Relaxed point defects in CrVSe3 (R-3)

Each is one defect in a periodic cell, named by the atoms that it adds and removes. Nearby atoms may have rearranged, and its site needn't be the most stable one. Unless it was free, the lattice is the bulk crystal's, which may come from another functional.

One Se vacancy (Cr10Se29V10, net moment 20.9 μB), relaxed in r2SCAN+rVV10:
49
Lattice="0 -7.1986 -5.8692 9.3513 -5.399 0 -12.4684 -3.5993 5.8692" pbc="T T T"
V 6.206 -10.907 -5.791
Se 4.144 -10.846 -4.378
Se -2.057 -7.215 -4.357
Se 1.044 -8.923 -4.316
Cr 3.186 -9.046 -2.992
Cr -3.167 -9.024 -2.933
Cr 9.287 -8.977 -2.946
Se -1.009 -12.563 -1.524
Se 2.036 -10.68 -1.462
Se -1.051 -9.003 -1.496
Se -4.136 -7.185 -1.459
Se 8.353 -7.165 -1.47
Se 5.088 -5.433 -1.545
Se 2.036 -3.698 -1.498
Se -4.159 -10.765 -1.398
Se -7.321 -9.005 -1.402
Se 5.122 -8.989 -1.398
Se -1.116 -5.309 -1.415
V -3.033 -12.663 -0.115
V -6.266 -7.093 -0.105
V 6.224 -7.067 -0.107
V 3.063 -1.902 -0.089
Cr -6.256 -10.803 0.003
Cr -0.038 -10.798 0.005
V -0.329 -7.205 0.019
Cr -3.155 -5.393 0.003
Cr -0.01 -0.01 0.004
V -9.462 -8.954 0.114
V -3.068 -8.947 0.116
Cr 3.137 -5.359 0.051
V 0.075 -3.482 0.135
V 3.213 -9.241 0.235
Se 0.979 -8.939 1.349
Se 1.017 -5.52 1.344
Se -5.181 -12.594 1.391
Se -8.34 -10.842 1.42
Se -5.264 -8.974 1.407
Se 4.125 -7.207 1.416
Se -2.135 -3.548 1.393
Se -2.07 -10.842 1.461
Se -11.489 -9.041 1.534
Se -8.325 -7.139 1.46
Se -2.164 -7.144 1.58
Se -5.115 -5.462 1.606
Cr -6.277 -7.256 2.953
Cr 0.037 -7.217 2.977
Se -1.066 -8.984 4.424
Se -4.191 -7.284 4.415
Se -7.26 -5.436 4.433
